Relaxed structures: Fr2HgF6

One point defect at a time was put into Fr2HgF6: F vacancy; Fr vacancy; Hg interstitial. The perfect cell has 36 atoms. Its lattice was held, and the atoms relaxed.

Fr2HgF6 (Fm-3m), relaxed in r2SCAN:
{"group": "Fm-3m", "cell": {"a": 9.306}, "sites": [["F", "24e", 0, 0, 0.2235], ["Fr", "8c", 0.25, 0.25, 0.25], ["Hg", "4a", 0, 0, 0]]}

Fr2HgF6 (Fm-3m), relaxed in PBEsol:
{"group": "Fm-3m", "cell": {"a": 9.258}, "sites": [["F", "24e", 0, 0, 0.2244], ["Fr", "8c", 0.25, 0.25, 0.25], ["Hg", "4a", 0, 0, 0]]}

Fr2HgF6 (Fm-3m), relaxed in r2SCAN+SOC:
{"group": "Fm-3m", "cell": {"a": 9.302}, "sites": [["F", "24e", 0, 0, 0.2232], ["Fr", "8c", 0.25, 0.25, 0.25], ["Hg", "4a", 0, 0, 0]]}

A neutral F vacancy in Fr2HgF6 (Fm-3m), 36-atom cell, relaxed in r2SCAN:
{"group": "P4mm", "cell": {"a": 9.306, "c": 9.306}, "sites": [["F", "1a", 0, 0, 0.2381], ["F", "1a", 0, 0, 0.7833], ["F", "1b", 0.5, 0.5, 0.2245], ["F", "2c", 0, 0.5, 0.2812], ["F", "2c", 0, 0.5, 0.7274], ["F", "4e", 0, 0.2229, 0.009], ["F", "4e", 0, 0.2749, 0.5018], ["F", "4f", 0.2262, 0.5, 0.5083], ["F", "4f", 0.2836, 0.5, 0.9689], ["Fr", "4d", 0.2381, 0.2381, 0.7462], ["Fr", "4d", 0.257, 0.257, 0.2552], ["Hg", "1a", 0, 0, 0.0124], ["Hg", "1b", 0.5, 0.5, 0.9833], ["Hg", "2c", 0, 0.5, 0.5042]]}

A neutral F vacancy in Fr2HgF6 (Fm-3m), 36-atom cell, relaxed in PBEsol:
{"group": "P4mm", "cell": {"a": 9.258, "c": 9.258}, "sites": [["F", "1a", 0, 0, 0.2391], ["F", "1a", 0, 0, 0.7836], ["F", "1b", 0.5, 0.5, 0.2246], ["F", "2c", 0, 0.5, 0.2804], ["F", "2c", 0, 0.5, 0.7291], ["F", "4e", 0, 0.2241, 0.0098], ["F", "4e", 0, 0.2737, 0.5026], ["F", "4f", 0.2267, 0.5, 0.5081], ["F", "4f", 0.2824, 0.5, 0.9663], ["Fr", "4d", 0.2372, 0.2372, 0.7461], ["Fr", "4d", 0.2575, 0.2575, 0.2555], ["Hg", "1a", 0, 0, 0.0131], ["Hg", "1b", 0.5, 0.5, 0.982], ["Hg", "2c", 0, 0.5, 0.5048]]}

A neutral F vacancy in Fr2HgF6 (Fm-3m), 36-atom cell, relaxed in r2SCAN+SOC:
{"group": "P4mm", "cell": {"a": 9.302, "c": 9.302}, "sites": [["F", "1a", 0, 0, 0.2393], ["F", "1a", 0, 0, 0.7831], ["F", "1b", 0.5, 0.5, 0.2237], ["F", "2c", 0, 0.5, 0.2818], ["F", "2c", 0, 0.5, 0.7266], ["F", "4e", 0, 0.2223, 0.0095], ["F", "4e", 0, 0.2751, 0.5017], ["F", "4f", 0.2262, 0.5, 0.5083], ["F", "4f", 0.284, 0.5, 0.9685], ["Fr", "4d", 0.2379, 0.2379, 0.7457], ["Fr", "4d", 0.2571, 0.2571, 0.2556], ["Hg", "1a", 0, 0, 0.013], ["Hg", "1b", 0.5, 0.5, 0.9829], ["Hg", "2c", 0, 0.5, 0.5041]]}

A neutral Fr vacancy in Fr2HgF6 (Fm-3m), 36-atom cell, relaxed in r2SCAN:
{"group": "P-43m", "cell": {"a": 9.306}, "sites": [["F", "12i", 0.0258, 0.2474, 0.7526], ["F", "12i", 0.241, 0.241, 0.5325], ["Fr", "1a", 0, 0, 0], ["Fr", "3c", 0, 0.5, 0.5], ["Fr", "3d", 0, 0, 0.5], ["Hg", "4e", 0.2476, 0.2476, 0.7524]]}

A neutral Fr vacancy in Fr2HgF6 (Fm-3m), 36-atom cell, relaxed in PBEsol:
{"group": "P-43m", "cell": {"a": 9.258}, "sites": [["F", "12i", 0.0249, 0.2477, 0.7523], ["F", "12i", 0.2407, 0.2407, 0.5314], ["Fr", "1a", 0, 0, 0], ["Fr", "3c", 0, 0.5, 0.5], ["Fr", "3d", 0, 0, 0.5], ["Hg", "4e", 0.2477, 0.2477, 0.7523]]}

A neutral Fr vacancy in Fr2HgF6 (Fm-3m), 36-atom cell, relaxed in r2SCAN+SOC:
{"group": "P-43m", "cell": {"a": 9.302}, "sites": [["F", "12i", 0.0261, 0.2476, 0.7524], ["F", "12i", 0.2407, 0.2407, 0.5327], ["Fr", "1a", 0, 0, 0], ["Fr", "3c", 0, 0.5, 0.5], ["Fr", "3d", 0, 0, 0.5], ["Hg", "4e", 0.2477, 0.2477, 0.7523]]}

A neutral Hg interstitial in Fr2HgF6 (Fm-3m), 36-atom cell, relaxed in r2SCAN:
{"group": "Pm-3m", "cell": {"a": 9.306}, "sites": [["F", "6e", 0, 0, 0.2278], ["F", "6f", 0.2594, 0.5, 0.5], ["F", "12h", 0, 0.2817, 0.5], ["Fr", "8g", 0.2454, 0.2454, 0.2454], ["Hg", "1a", 0, 0, 0], ["Hg", "1b", 0.5, 0.5, 0.5], ["Hg", "3c", 0, 0.5, 0.5]]}

A neutral Hg interstitial in Fr2HgF6 (Fm-3m), 36-atom cell, relaxed in PBEsol:
{"group": "Pm-3m", "cell": {"a": 9.258}, "sites": [["F", "6e", 0, 0, 0.2289], ["F", "6f", 0.2603, 0.5, 0.5], ["F", "12h", 0, 0.2803, 0.5], ["Fr", "8g", 0.2446, 0.2446, 0.2446], ["Hg", "1a", 0, 0, 0], ["Hg", "1b", 0.5, 0.5, 0.5], ["Hg", "3c", 0, 0.5, 0.5]]}

A neutral Hg interstitial in Fr2HgF6 (Fm-3m), 36-atom cell, relaxed in r2SCAN+SOC:
{"group": "Pm-3m", "cell": {"a": 9.302}, "sites": [["F", "6e", 0, 0, 0.2277], ["F", "6f", 0.2596, 0.5, 0.5], ["F", "12h", 0, 0.2821, 0.5], ["Fr", "8g", 0.2453, 0.2453, 0.2453], ["Hg", "1a", 0, 0, 0], ["Hg", "1b", 0.5, 0.5, 0.5], ["Hg", "3c", 0, 0.5, 0.5]]}
